Relaxed structures: Pmna PdP2O6(210) on P63/mmc BN(0001)

1 cell of PdP2O6(210) on 12 of BN(0001), with [001] along [1-100]; the film is strained by +4.5% and −2.4% in the plane and +0.3% along its normal. The learned potential PET-MAD placed the film on the substrate, for up to three pairs of terminations. DFT then relaxed up to 6 Å on each side of the interface, with the rest of the substrate held and the rest of the film rigid, and the same atoms of each slab alone.

The interface (72 B, 72 N, 60 O, 20 P and 10 Pd atoms), relaxed in r2SCAN+rVV10:
234
Lattice="0 4.3341 0 -15.0137 0 0 0 0 50.4" pbc="T T F"
N -13.746 0.723 6.528
N -11.244 0.723 6.528
N -8.742 0.723 6.528
N -6.239 0.723 6.528
N -3.737 0.723 6.528
N -1.235 0.723 6.528
B -14.997 1.445 6.529
B -12.495 1.445 6.529
B -9.992 1.445 6.529
B -7.49 1.445 6.529
B -4.988 1.445 6.529
B -2.486 1.445 6.529
N -14.997 2.89 6.528
N -12.495 2.89 6.528
N -9.993 2.89 6.528
N -7.49 2.89 6.528
N -4.988 2.89 6.528
N -2.486 2.89 6.528
B -13.746 3.612 6.529
B -11.244 3.612 6.529
B -8.741 3.612 6.529
B -6.239 3.612 6.529
B -3.737 3.612 6.529
B -1.234 3.612 6.529
B -13.772 0.713 9.851
B -11.27 0.713 9.851
B -8.768 0.713 9.851
B -6.265 0.713 9.851
B -3.763 0.713 9.851
B -1.261 0.713 9.851
N -12.521 1.436 9.851
N -10.019 1.436 9.851
N -7.517 1.436 9.851
N -5.014 1.436 9.851
N -2.512 1.436 9.851
N -0.01 1.436 9.851
B -12.521 2.88 9.851
B -10.019 2.88 9.851
B -7.516 2.88 9.851
B -5.014 2.88 9.851
B -2.512 2.88 9.851
B -0.01 2.88 9.851
N -13.772 3.603 9.851
N -11.27 3.603 9.851
N -8.768 3.603 9.851
N -6.266 3.603 9.851
N -3.763 3.603 9.851
N -1.261 3.603 9.851
N -13.763 0.722 13.22
N -11.26 0.722 13.22
N -8.758 0.722 13.22
N -6.256 0.722 13.22
N -3.753 0.722 13.22
N -1.251 0.722 13.22
B -12.511 1.445 13.22
B -10.009 1.445 13.22
B -7.507 1.445 13.22
B -5.005 1.445 13.22
B -2.502 1.445 13.22
B 0 1.445 13.22
N -12.511 2.889 13.22
N -10.009 2.889 13.22
N -7.507 2.889 13.22
N -5.005 2.889 13.22
N -2.502 2.889 13.22
N 0 2.889 13.22
B -13.763 3.612 13.22
B -11.26 3.612 13.22
B -8.758 3.612 13.22
B -6.256 3.612 13.22
B -3.753 3.612 13.22
B -1.251 3.612 13.22
B -13.763 0.722 16.456
B -11.26 0.722 16.456
B -8.758 0.722 16.456
B -6.256 0.722 16.456
B -3.753 0.722 16.456
B -1.251 0.722 16.456
N -12.511 1.445 16.456
N -10.009 1.445 16.456
N -7.507 1.445 16.456
N -5.005 1.445 16.456
N -2.502 1.445 16.456
N 0 1.445 16.456
B -12.511 2.889 16.456
B -10.009 2.889 16.456
B -7.507 2.889 16.456
B -5.005 2.889 16.456
B -2.502 2.889 16.456
B 0 2.889 16.456
N -13.763 3.612 16.456
N -11.26 3.612 16.456
N -8.758 3.612 16.456
N -6.256 3.612 16.456
N -3.753 3.612 16.456
N -1.251 3.612 16.456
N -13.768 0.73 19.724
N -11.266 0.73 19.739
N -8.762 0.728 19.733
N -6.262 0.729 19.725
N -3.759 0.731 19.73
N -1.256 0.729 19.721
B -12.518 1.452 19.733
B -10.013 1.451 19.738
B -7.512 1.452 19.73
B -5.011 1.452 19.728
B -2.507 1.452 19.726
B -0.005 1.454 19.724
N -12.516 2.896 19.733
N -10.015 2.895 19.738
N -7.512 2.897 19.726
N -5.008 2.896 19.727
N -2.509 2.896 19.726
N -0.004 2.899 19.719
B -13.766 3.62 19.728
B -11.265 3.619 19.737
B -8.763 3.618 19.734
B -6.26 3.619 19.729
B -3.758 3.62 19.728
B -1.257 3.619 19.724
N -0.002 1.484 22.932
B -0.002 2.926 22.949
N -13.763 3.646 22.927
N -6.256 3.65 22.94
B -13.77 0.756 22.954
B -11.263 0.76 23.014
B -8.758 0.758 23.004
B -6.261 0.757 22.979
B -3.755 0.765 23.037
B -1.249 0.761 22.985
N -12.516 1.48 22.983
N -10.012 1.481 23.033
N -7.51 1.48 22.972
N -5.008 1.486 23.027
N -2.502 1.484 23.03
B -12.517 2.927 22.985
B -10.007 2.927 23.027
B -7.508 2.926 22.995
B -5.011 2.932 23.004
B -2.501 2.93 23.019
N -11.263 3.647 23.045
N -8.761 3.649 22.992
N -3.756 3.653 23.042
N -1.252 3.651 22.973
O -14.752 0.147 25.596
O -7.262 3.098 25.596
O -8.67 1.306 26.769
O -1.15 1.934 26.757
P -14.998 0.83 26.861
P -7.503 2.409 26.857
O -2.909 3.599 27.319
Pd -4.65 2.616 27.432
O -10.415 3.962 27.354
Pd -12.152 0.62 27.462
O -6.365 1.656 27.545
O -13.867 1.585 27.555
P -9.146 0.262 27.878
P -1.639 2.976 27.86
O -8.069 3.446 27.975
O -0.566 4.126 27.97
O -1.686 2.207 29.149
O -9.176 1.033 29.165
O -5.071 3.434 29.209
O -12.582 4.112 29.219
P -12.555 0.566 30.501
O -13.728 1.638 30.513
O -6.226 1.586 30.513
P -5.052 2.659 30.5
O -11.343 1.345 30.906
O -3.84 1.89 30.919
Pd -9.574 0.462 31.033
Pd -2.061 2.767 31.027
O -0.234 3.533 31.178
O -7.748 4.031 31.214
P -6.554 0.494 31.639
P -14.059 2.735 31.629
O -12.877 3.811 31.617
O -5.374 3.757 31.614
O -6.502 1.261 32.924
O -14.056 1.973 32.915
O -2.527 3.422 32.863
O -10.076 4.134 32.856
P -10.027 0.566 34.14
P -2.52 2.66 34.149
O -11.206 1.639 34.161
O -3.704 1.587 34.165
O -8.823 1.362 34.546
O -1.325 1.875 34.588
Pd -7.033 0.531 34.71
Pd -14.54 2.699 34.709
O -12.737 3.519 34.833
O -5.24 4.036 34.876
P -4.035 0.494 35.281
P -11.541 2.735 35.271
O -10.358 3.811 35.26
O -2.856 3.757 35.257
O -0.009 3.422 36.505
O -7.558 4.134 36.498
O -3.984 1.261 36.566
O -11.538 1.973 36.557
P -7.508 0.566 37.782
O -8.687 1.639 37.803
O -1.186 1.587 37.807
P -0.001 2.66 37.791
O -6.305 1.362 38.189
O -13.82 1.875 38.23
Pd -4.486 0.619 38.409
Pd -11.997 2.616 38.414
O -10.223 3.491 38.538
O -2.722 4.07 38.551
P -1.497 0.502 38.941
P -8.998 2.729 38.934
O -7.831 3.811 38.902
O -0.334 3.754 38.904
O -1.438 1.276 40.226
O -8.94 1.955 40.219
O -4.904 0.097 40.284
O -12.402 3.148 40.287
O -13.492 1.245 41.53
O -5.984 2.001 41.53
P -4.902 0.863 41.582
P -12.408 2.381 41.585
O -7.673 3.802 41.888
O -0.166 3.778 41.896
Pd -1.882 0.426 42.014
Pd -9.381 2.802 42.008
O -3.609 1.482 42.064
O -11.116 1.759 42.066
P -14.053 0.18 42.638
P -6.549 3.067 42.633
O -12.864 3.429 42.688
O -5.359 4.15 42.688
O -14.331 0.812 43.918
O -6.834 2.435 43.913

The strained slab of Pmna PdP2O6(210) alone (60 O, 20 P and 10 Pd atoms), relaxed in r2SCAN+rVV10:
90
Lattice="0 4.3341 0 -15.0137 0 0 0 0 32" pbc="T T F"
O -14.767 0.172 6.816
O -7.263 3.045 6.818
O -8.681 1.29 8.041
O -1.173 1.929 8.036
P 0.001 0.828 8.089
P -7.506 2.389 8.092
O -2.927 3.589 8.643
Pd -12.169 0.616 8.733
Pd -4.666 2.604 8.728
O -10.432 3.964 8.655
O -13.881 1.572 8.809
O -6.374 1.643 8.808
P -1.639 2.97 9.142
P -9.142 0.249 9.15
O -8.069 3.435 9.213
O -0.566 4.117 9.209
O -9.148 1.011 10.446
O -1.654 2.206 10.437
O -5.088 3.429 10.492
O -12.596 4.113 10.49
P -12.556 0.559 11.777
O -13.726 1.634 11.795
O -6.225 1.578 11.799
P -5.051 2.652 11.781
O -11.339 1.331 12.177
O -3.832 1.887 12.188
Pd -9.569 0.449 12.31
Pd -2.054 2.765 12.305
O -0.228 3.528 12.471
O -7.746 4.023 12.505
P -6.549 0.487 12.921
P -14.054 2.727 12.912
O -5.369 3.749 12.897
O -12.871 3.803 12.9
O -2.522 3.414 14.146
O -10.071 4.126 14.138
O -6.497 1.253 14.206
O -14.051 1.965 14.198
P -10.021 0.558 15.423
O -11.2 1.631 15.444
O -3.699 1.579 15.447
P -2.515 2.652 15.432
O -8.818 1.355 15.829
O -1.319 1.868 15.87
Pd -7.028 0.523 15.993
Pd -14.535 2.691 15.992
O -12.732 3.511 16.116
O -5.235 4.028 16.158
O -2.851 3.749 16.539
O -10.353 3.803 16.542
P -4.03 0.487 16.564
P -11.536 2.727 16.554
O -3.979 1.253 17.848
O -11.533 1.965 17.84
O -0.004 3.414 17.788
O -7.553 4.126 17.78
P -7.503 0.558 19.065
O -8.682 1.631 19.086
O -1.181 1.579 19.09
P -15.01 2.652 19.074
O -6.3 1.355 19.471
O -13.815 1.868 19.512
Pd -4.481 0.611 19.691
Pd -11.992 2.608 19.697
O -10.218 3.483 19.821
O -2.717 4.062 19.834
P -1.492 0.494 20.224
P -8.993 2.722 20.217
O -0.328 3.746 20.187
O -7.826 3.803 20.185
O -1.433 1.268 21.509
O -8.935 1.947 21.502
O -4.899 0.089 21.566
O -12.397 3.14 21.57
O -13.486 1.237 22.813
O -5.979 1.993 22.812
P -4.897 0.855 22.865
P -12.402 2.373 22.868
O -7.667 3.794 23.171
O -0.161 3.77 23.179
Pd -1.877 0.419 23.297
O -3.604 1.474 23.347
O -11.11 1.751 23.349
Pd -9.376 2.794 23.291
P -14.047 0.172 23.92
P -6.544 3.059 23.916
O -12.859 3.421 23.971
O -5.354 4.142 23.97
O -14.326 0.805 25.201
O -6.829 2.428 25.196
